Relaxed structures: amorphous Cu66Si34

A learned potential made each cell by melting and quenching, and DFT then relaxed it at 0 K.

A cell of the glass, with its volume free (Cu66Si34), relaxed in r2SCAN:
100
Lattice="10.8182 0 0 0 10.8182 0 0 0 10.8182" pbc="T T T"
Cu 3.233 3.978 0.085
Cu 6.337 9.461 0.358
Cu 8.785 10.483 0.379
Si 4.557 0.101 0.552
Cu 0.045 2.736 0.563
Cu 3.936 8.577 0.608
Cu 6.805 5.313 0.737
Cu 0.651 6.812 0.749
Cu 2.291 1.49 0.806
Si 9.429 8.312 1.002
Cu 0.686 9.523 0.999
Cu 3.579 6.089 1.337
Cu 4.54 2.225 1.438
Si 5.969 7.436 1.384
Si 6.716 2.992 1.484
Cu 8.779 1.857 1.552
Si 10.3 4.9 1.615
Cu 6.544 0.602 1.927
Si 0.338 0.852 2.055
Si 2.102 8.013 2.207
Cu 8.267 6.722 2.298
Si 7.722 9.402 2.322
Si 3.118 3.863 2.38
Cu 3.29 10.16 2.58
Cu 8.154 4.284 2.762
Cu 1.471 5.686 2.882
Cu 10.631 7.542 3.001
Cu 4.233 7.729 3.034
Cu 10.385 2.983 3.094
Cu 6.009 5.799 3.071
Si 2.424 1.583 3.214
Cu 9.221 0.286 3.449
Cu 5.312 3.527 3.383
Cu 0.864 9.783 3.449
Cu 7.261 2.086 3.734
Cu 4.746 1.023 3.81
Cu 6.57 8.051 3.869
Cu 10.018 5.282 4.085
Cu 3.621 5.463 4.052
Cu 1.799 3.604 4.303
Cu 6.962 10.481 4.428
Si 4.736 9.503 4.48
Cu 2.119 7.812 4.638
Si 9.729 8.954 4.623
Cu 0.499 1.224 4.676
Si 7.886 6.217 4.704
Si 9.142 2.39 5.001
Si 5.601 5.039 5.273
Si 1.348 5.644 5.433
Cu 4.577 7.241 5.49
Si 5.002 2.652 5.617
Cu 2.811 1.667 5.678
Si 0.99 9.967 5.805
Cu 9.077 0.02 5.977
Cu 0.012 3.673 5.999
Cu 7.795 8.507 5.972
Cu 4.91 0.275 6.233
Cu 7.193 1.886 6.257
Cu 3.31 4.254 6.303
Si 9.867 6.232 6.318
Cu 3.264 9.232 6.409
Cu 8.381 4.267 6.62
Cu 6.829 6.436 6.872
Cu 10.112 8.536 7.028
Si 5.573 8.607 7.135
Si 2.293 7.043 7.169
Si 7.055 10.52 7.206
Si 1.151 2.058 7.377
Cu 9.468 2.094 7.405
Cu 5.918 4.035 7.375
Si 3.058 0.476 7.797
Cu 1.414 4.727 7.84
Cu 4.502 6.105 7.76
Si 10.551 0.108 7.897
Cu 5.621 1.68 8.106
Cu 1.464 9.277 8.094
Si 9.677 4.98 8.487
Si 8.533 7.449 8.537
Si 7.63 2.883 8.644
Si 3.779 3.83 8.586
Cu 0.374 6.934 8.762
Cu 3.806 8.191 8.829
Cu 5.179 10.224 9.036
Cu 7.309 5.317 9.084
Si 7.713 9.64 9.276
Cu 6.231 7.621 9.42
Si 1.607 2.809 9.573
Cu 10.165 9.091 9.585
Cu 3.846 1.73 9.74
Cu 2.629 6.061 9.666
Si 9.225 1.654 9.897
Cu 2.744 10.324 9.962
Cu 5.783 3.416 10.1
Si 4.925 5.688 10.124
Cu 0.435 0.529 10.225
Cu 0.452 4.797 10.17
Si 1.844 8.223 10.205
Cu 6.811 1.056 10.295
Cu 9.167 6.327 10.596
Cu 8.695 3.886 10.749

A cell of the glass, with its volume free (Cu66Si34), relaxed in r2SCAN:
100
Lattice="10.8546 0 0 0 10.8546 0 0 0 10.8546" pbc="T T T"
Cu 2.762 10.417 0.173
Si 9.17 8.249 0.297
Cu 0.657 2.847 0.39
Cu 5.534 5.297 0.362
Cu 4.811 0.923 0.711
Cu 9.104 2.163 0.66
Cu 7.479 3.893 0.732
Cu 0.581 9.15 0.725
Cu 3.205 5.987 0.778
Cu 8.781 6.01 0.867
Cu 4.1 3.288 1.328
Cu 7.023 10.186 1.536
Si 6.875 1.787 1.6
Cu 2.806 8.323 1.582
Si 10.351 4.54 1.737
Si 2.246 1.766 1.764
Cu 5.224 7.476 1.787
Si 4.649 9.905 2.122
Cu 1.839 4.463 2.193
Si 6.829 5.522 2.318
Si 9.586 9.541 2.325
Cu 7.88 7.785 2.352
Si 10.66 2.134 2.504
Cu 8.786 0.752 2.668
Cu 2.448 10.487 2.706
Cu 8.359 3.195 3.116
Cu 4.618 5.063 3.056
Si 2.751 6.493 3.095
Si 0.94 8.644 3.134
Si 5.603 2.84 3.302
Cu 0.415 6.276 3.276
Cu 3.275 2.894 3.645
Cu 8.824 5.686 3.639
Cu 6.499 0.622 3.705
Si 6.304 9.098 3.713
Cu 3.782 8.484 3.863
Cu 10.771 4.002 4.041
Si 1.522 1.262 4.144
Si 9.661 7.85 4.097
Cu 6.375 6.833 4.173
Cu 10.013 1.69 4.739
Cu 6.631 4.431 4.658
Cu 8.569 10.079 4.708
Cu 2.116 4.859 4.801
Cu 4.445 10.578 4.802
Cu 1.783 9.943 4.994
Cu 4.046 6.47 5.164
Cu 1.7 7.476 5.221
Cu 7.6 2.039 5.44
Si 8.911 3.994 5.462
Cu 5.078 2.083 5.567
Cu 10.524 5.965 5.802
Si 2.692 2.583 5.927
Cu 8.262 7.048 5.919
Si 6.549 10.741 5.978
Cu 5.865 8.396 6.054
Cu 10.503 8.681 6.165
Si 3.425 8.909 6.346
Si 6.051 5.985 6.441
Si 9.864 0.128 6.495
Si 0.571 3.765 6.476
Cu 4.132 4.47 6.575
Cu 3.153 0.374 6.883
Si 2.188 5.813 6.941
Cu 6.57 3.735 7.099
Cu 9.604 2.404 7.164
Cu 8.242 9.256 7.2
Si 1.133 10.086 7.468
Cu 8.793 5.001 7.604
Cu 4.235 7.107 7.604
Cu 1.175 1.681 7.752
Si 6.313 1.52 7.886
Cu 1.375 7.787 7.93
Cu 4.07 2.464 7.988
Si 9.642 7.28 7.97
Cu 5.928 9.889 8.11
Cu 7.183 7.212 8.18
Cu 0.293 5.438 8.274
Cu 8.519 0.49 8.441
Cu 2.109 3.896 8.467
Cu 5.402 5.313 8.725
Cu 3.473 9.143 8.765
Cu 7.996 2.882 9.085
Si 4.358 0.48 9.222
Si 10.192 1.884 9.455
Si 7.59 5.228 9.619
Si 7.713 9.359 9.624
Si 0.862 0.047 9.718
Si 3.69 4.245 10.031
Si 4.52 7.249 10.018
Cu 5.646 2.926 10.065
Cu 10.761 6.985 10.086
Cu 6.919 0.729 10.249
Cu 2.737 1.951 10.196
Cu 9.791 4.338 10.175
Si 2.077 7.741 10.296
Si 1.328 5.051 10.522
Cu 5.341 9.451 10.587
Cu 6.878 7.394 10.699
Cu 9.495 10.639 10.71

A cell of the glass, with its volume free (Cu66Si34), relaxed in r2SCAN:
100
Lattice="10.848 0 0 0 10.848 0 0 0 10.848" pbc="T T T"
Cu 3.691 0.258 0.076
Si 4.322 2.57 0.112
Cu 5.386 4.886 0.163
Cu 10.13 5.204 0.217
Cu 0.262 7.584 0.177
Cu 1.439 9.841 0.341
Si 7.74 4.782 0.354
Cu 8.066 9.246 0.572
Cu 5.467 9.2 0.767
Si 1.779 5.933 1.018
Cu 9.172 2.725 1.089
Cu 5.961 0.88 1.179
Cu 4.169 6.944 1.187
Cu 0.421 1.232 1.308
Cu 1.123 3.697 1.56
Cu 3.492 4.326 1.623
Cu 8.71 6.836 1.634
Si 3.335 9.123 1.813
Cu 6.212 3.388 1.873
Si 8.808 0.386 2.007
Si 2.784 1.991 1.979
Cu 10.502 9.536 1.953
Si 6.473 7.676 2.311
Cu 1.477 7.849 2.494
Si 8.586 4.576 2.602
Si 5.331 5.521 2.658
Cu 10.811 5.689 2.673
Cu 1.84 10.676 2.729
Cu 8.383 8.955 3.002
Si 5.463 10.077 3
Cu 8.084 2.348 3.317
Cu 10.408 3.163 3.31
Si 5.753 1.714 3.429
Cu 3.155 6.165 3.414
Cu 10.412 0.567 3.688
Si 10.253 7.77 3.752
Cu 4.069 3.668 3.986
Si 1.61 4.167 3.964
Cu 7.89 6.511 4.007
Cu 3.583 1.216 4.051
Cu 6.575 4.22 4.221
Cu 3.455 9.475 4.23
Cu 7.861 0.104 4.272
Cu 6.469 8.662 4.547
Cu 1.081 6.452 4.75
Cu 5.235 6.373 4.905
Si 1.67 0.34 5.025
Cu 8.865 3.993 5.169
Cu 5.533 0.225 5.279
Si 0.022 2.121 5.373
Cu 8.918 8.819 5.389
Si 7.194 2.104 5.601
Si 3.092 7.439 5.575
Cu 2.38 2.558 5.815
Cu 3.018 5.048 5.766
Cu 9.657 6.329 5.835
Cu 0.364 4.299 6.237
Si 7.261 5.691 6.163
Cu 10.573 10.612 6.241
Si 5.181 4.215 6.274
Si 0.229 8.194 6.313
Cu 4.717 8.918 6.314
Cu 2.156 9.541 6.586
Si 8.188 10.824 6.644
Si 3.645 0.586 6.657
Si 6.991 8.642 6.855
Cu 9.15 2.438 7.059
Cu 5.389 2.079 7.231
Cu 1.486 6.322 7.202
Cu 5.331 6.468 7.358
Si 9.098 4.837 7.611
Cu 5.954 10.603 7.688
Cu 0.679 2.207 7.816
Si 2.371 4.032 7.797
Cu 6.999 3.82 7.944
Cu 9.351 8.956 7.861
Cu 3.302 7.808 8.021
Cu 7.774 6.882 8.163
Cu 10.28 6.758 8.395
Cu 9.64 0.526 8.505
Si 7.375 1.449 8.536
Cu 1.059 8.635 8.746
Cu 3.168 1.883 8.771
Cu 4.592 4.061 8.751
Cu 0.279 4.516 8.816
Si 2.812 10.314 8.788
Cu 5.704 8.473 8.928
Cu 8.942 3.299 9.505
Si 1.907 6.437 9.522
Si 0.861 0.664 9.617
Si 4.567 6.475 9.587
Si 6.283 10.565 9.976
Si 8.891 7.37 10.134
Si 10.039 9.656 10.116
Cu 2.435 4.106 10.182
Cu 6.605 2.819 10.308
Cu 3.449 8.592 10.3
Si 0.251 2.836 10.427
Cu 8.256 0.817 10.654
Cu 6.684 7.027 10.78

A cell of the glass, with its volume free (Cu66Si34), relaxed in r2SCAN:
100
Lattice="10.8604 0 0 0 10.8604 0 0 0 10.8604" pbc="T T T"
Si 7.023 9.131 0.047
Cu 9.732 3.548 0.112
Cu 9.645 9.489 0.308
Cu 0.838 0.02 0.447
Cu 7.392 5.134 0.447
Cu 4.596 10.679 0.352
Cu 8.454 7.333 0.629
Cu 1.321 5.934 0.77
Cu 3.851 6.355 0.798
Si 0.751 2.303 0.935
Si 7.465 2.663 0.918
Cu 2.895 3.581 0.895
Cu 9.443 1.095 1.021
Cu 6.964 0.386 1.192
Cu 1.176 8.523 1.155
Cu 5.005 2.195 1.258
Si 9.802 5.548 1.319
Cu 6.159 7.316 1.53
Cu 2.804 1.084 1.715
Si 5.518 4.886 1.845
Cu 3.861 8.842 1.955
Cu 7.903 9.165 2.306
Si 10.341 9.63 2.525
Cu 10.029 3.039 2.623
Si 2.33 7.049 2.643
Si 5.066 0.02 2.669
Cu 0.507 0.826 2.819
Cu 7.731 4.212 2.764
Si 0.75 5.186 2.948
Cu 1.659 3.033 3.122
Cu 8.652 6.764 3.161
Cu 6.55 1.936 3.266
Cu 4.561 6.711 3.285
Cu 8.905 0.52 3.38
Si 4.007 2.641 3.412
Cu 1.974 9.502 3.571
Cu 0.193 7.685 3.66
Si 6.554 7.891 3.881
Cu 5.585 4.373 4.1
Cu 3.04 4.844 4.067
Si 2.295 0.926 4.304
Cu 4.526 9.296 4.414
Cu 6.798 10.366 4.382
Si 8.521 2.624 4.457
Si 8.928 8.991 4.474
Cu 9.947 4.563 4.606
Cu 4.661 0.888 4.948
Si 7.692 5.398 4.853
Cu 2.891 7.531 4.942
Cu 0.098 10.372 4.955
Cu 10.845 2.036 5.066
Cu 1.045 5.997 5.218
Cu 9.584 6.904 5.678
Cu 8.784 0.57 5.84
Cu 6.661 2 5.848
Cu 4.287 3.238 5.848
Si 4.111 5.761 5.96
Si 0.894 8.383 5.967
Si 6.172 7.302 6.124
Cu 2.811 10.267 6.161
Si 1.984 1.849 6.516
Cu 6.232 4.895 6.539
Cu 8.53 3.662 6.63
Cu 2.068 4.167 6.602
Si 5.437 10.269 6.656
Cu 9.618 9.265 6.788
Si 10.682 4.975 6.902
Cu 4.194 8.229 6.961
Si 10.726 0.744 7.247
Cu 2.409 6.487 7.459
Si 8.068 7.002 7.481
Cu 4.38 1.488 7.588
Si 7.626 10.274 7.625
Si 6.193 3.005 7.904
Cu 4.223 4.417 8.02
Cu 10.692 7.34 7.989
Si 2.126 8.874 8.025
Cu 8.32 1.637 8.059
Cu 6.184 8.407 8.517
Cu 1.938 0.56 8.569
Si 9.993 3.478 8.589
Cu 4.207 10.167 8.728
Si 6.658 5.553 8.895
Cu 0.067 9.76 9.014
Cu 0.631 5.322 9.136
Cu 8.642 8.61 9.111
Cu 4.551 6.553 9.189
Cu 7.752 3.514 9.524
Cu 9.018 5.769 9.457
Cu 10.441 1.365 9.564
Cu 1.492 3.016 9.627
Si 2.829 4.999 9.835
Cu 2.169 7.341 9.814
Cu 5.972 1.698 9.86
Si 8.215 0.232 9.969
Si 3.561 1.664 10.046
Cu 5.086 4.205 10.434
Si 10.588 7.36 10.424
Si 2.531 9.678 10.381
Si 4.778 8.392 10.548

A cell of the glass, with its volume free (Cu66Si34), relaxed in r2SCAN:
100
Lattice="10.8287 0 0 0 10.8287 0 0 0 10.8287" pbc="T T T"
Cu 0.53 2.49 0.021
Cu 3.594 5.391 0.188
Cu 8.39 7.421 0.214
Si 6.027 6.357 0.274
Si 2.242 7.475 0.293
Si 6.38 8.766 0.366
Si 0.238 0.04 0.559
Cu 7.326 3.109 0.621
Cu 10.675 6.291 0.689
Si 4.848 10.645 0.698
Cu 9.252 1.584 0.802
Cu 5.009 2.23 0.751
Si 9.52 4.162 0.802
Cu 2.724 0.942 1.132
Cu 1.368 4.416 1.269
Cu 8.879 9.729 1.403
Cu 6.976 0.862 1.753
Cu 7.63 5.305 1.891
Si 5.096 5.546 2.245
Cu 3.213 9.447 2.156
Cu 3.589 3.543 2.267
Si 9.58 7.54 2.298
Si 0.012 2.76 2.427
Si 2.691 6.016 2.406
Cu 1.135 7.917 2.351
Cu 7.089 7.656 2.467
Cu 5.703 9.658 2.61
Si 5.987 3.332 2.68
Si 1.15 10.662 2.672
Cu 8.506 3.17 2.807
Cu 9.404 0.857 3.106
Cu 10.179 5.13 3.055
Cu 4.577 1.164 3.177
Cu 4.383 7.479 3.441
Si 2.05 1.899 3.505
Cu 10.156 9.441 3.676
Si 7.773 10.12 3.673
Cu 1.732 4.244 3.818
Cu 7.055 1.648 4.134
Cu 6.209 5.978 4.274
Si 8.395 6.717 4.27
Cu 1.804 9.187 4.371
Si 4.191 9.626 4.429
Cu 10.678 7.276 4.583
Cu 2.279 6.696 4.668
Cu 6.366 8.536 4.834
Cu 0.366 0.608 4.862
Si 9.317 2.359 4.938
Cu 8.149 4.515 5.043
Cu 3.568 2.675 5.085
Si 5.717 3.815 5.073
Si 0.429 5.163 5.494
Cu 2.898 0.353 5.676
Si 5.38 1.248 5.731
Si 4.452 6.696 5.725
Cu 8.758 8.676 5.671
Cu 1.087 2.81 5.917
Cu 7.481 0.061 6.042
Cu 3.054 4.795 6.132
Si 0.232 9.283 6.192
Cu 3.022 8.583 6.447
Cu 7.346 2.634 6.49
Cu 9.303 6.3 6.572
Cu 6.732 6.607 6.613
Cu 5.085 9.963 6.69
Cu 0.981 7.143 6.841
Cu 9.795 3.892 6.903
Cu 9.493 1.547 7.081
Cu 0.84 0.457 7.302
Cu 4.977 3.18 7.33
Si 2.797 2.012 7.486
Cu 7.141 8.898 7.579
Si 9.15 10.213 7.558
Si 7.684 4.677 7.733
Cu 1.163 4.846 7.766
Si 5.051 7.81 7.818
Cu 6.195 1.042 8.103
Cu 3.072 6.467 8.114
Si 3.204 10.455 8.099
Cu 9.948 8.152 8.269
Si 0.404 2.645 8.436
Cu 1.44 8.985 8.501
Si 8.036 6.938 8.605
Si 3.266 4.16 8.679
Cu 5.391 5.359 8.85
Cu 8.724 2.985 9.208
Si 0.769 6.711 9.289
Cu 5.378 9.82 9.276
Cu 9.914 0.721 9.39
Si 6.125 3.047 9.447
Cu 1.654 0.786 9.588
Cu 4.126 1.238 9.551
Cu 10.587 4.627 9.685
Cu 8.246 9.535 9.747
Cu 4.363 7.567 10.01
Cu 7.728 5.129 10.09
Si 7.515 0.955 10.162
Cu 2.928 9.635 10.451
Si 2.853 3.062 10.744
Cu 10.773 8.65 10.684

A cell of the glass, with its volume free (Cu66Si34), relaxed in r2SCAN:
100
Lattice="10.8078 0 0 0 10.8078 0 0 0 10.8078" pbc="T T T"
Si 3.625 3.634 0.129
Si 4.136 10.096 0.12
Cu 8.249 3.984 0.194
Si 0.372 7.991 0.173
Si 4.512 5.974 0.317
Cu 8.632 7.831 0.331
Cu 9.915 10.078 0.343
Cu 6.107 7.805 0.384
Si 1.8 5.138 0.495
Si 7.458 9.933 0.52
Cu 10.102 5.648 0.583
Cu 5.122 1.663 0.75
Cu 10.575 3.18 1.001
Cu 5.887 3.974 0.965
Si 0.797 0.869 1.1
Cu 2.072 9.45 1.067
Si 7.602 5.946 1.425
Si 7.276 2.144 1.9
Cu 2.206 2.856 1.896
Cu 4.24 8.569 1.978
Si 5.77 10.534 2.007
Cu 3.388 0.605 2.174
Cu 3.103 6.258 2.177
Cu 9.488 0.983 2.292
Si 10.064 7.243 2.344
Cu 0.857 5.11 2.642
Cu 5.593 6.553 2.564
Cu 8.62 9.261 2.574
Si 4.238 4.226 2.705
Cu 0.27 9.729 2.67
Cu 9.182 4.821 2.814
Cu 6.66 4.385 3.35
Si 10.704 3.061 3.385
Cu 1.403 7.507 3.358
Cu 1.346 1.096 3.544
Si 2.585 9.625 3.511
Cu 7.993 7.025 3.633
Cu 7.294 0.299 3.757
Cu 8.397 2.596 3.946
Cu 5.992 8.753 3.879
Si 4.708 0.485 4.13
Cu 3.44 2.616 4.246
Si 3.926 7.365 4.186
Si 9.692 10.62 4.419
Cu 2.609 5.391 4.56
Cu 10.104 8.231 4.559
Cu 10.782 5.893 4.954
Cu 6.172 2.212 5.072
Si 8.432 5.071 5.061
Cu 6.193 6.38 5.134
Si 5.048 4.312 5.16
Si 7.859 9.176 5.256
Cu 1.089 10.088 5.261
Cu 10.417 1.89 5.414
Cu 3.866 9.347 5.419
Si 1.027 3.814 5.487
Cu 1.858 7.722 5.78
Si 2.015 1.585 5.895
Cu 6.026 10.54 5.905
Cu 8.311 0.809 6.109
Si 7.99 3.129 6.324
Cu 8.279 7.132 6.439
Cu 4.322 1.503 6.516
Cu 3.252 3.842 6.572
Cu 4.093 6.316 6.562
Cu 9.919 9.363 6.702
Cu 9.955 4.709 7.024
Cu 1.563 5.575 7.01
Cu 5.842 8.224 6.956
Si 10.612 7.133 7.192
Cu 0.45 0.559 7.354
Cu 5.772 3.466 7.374
Si 2.076 9.568 7.421
Si 6.439 5.899 7.527
Si 4.385 10.097 7.544
Cu 7.695 9.733 7.675
Cu 9.597 2.318 7.844
Cu 1.238 3.231 7.956
Cu 2.584 1.01 8.236
Si 2.516 7.386 8.189
Cu 7.888 4.038 8.48
Si 3.816 2.897 8.687
Si 9.506 0.067 8.754
Cu 3.022 5.112 9.016
Cu 9.053 6.153 8.957
Cu 4.761 7.057 8.985
Si 7.362 7.798 9.004
Cu 9.812 8.545 9.05
Cu 4.874 0.863 9.168
Cu 5.739 9.416 9.344
Si 7.224 0.494 9.403
Cu 0.706 6.164 9.35
Si 10.204 4.023 9.479
Cu 1.166 10.182 9.633
Cu 0.326 1.747 9.738
Si 6.37 2.724 9.714
Cu 6.655 5.645 9.963
Cu 2.749 1.317 10.638
Cu 2.672 7.418 10.573
Cu 8.806 1.566 10.752
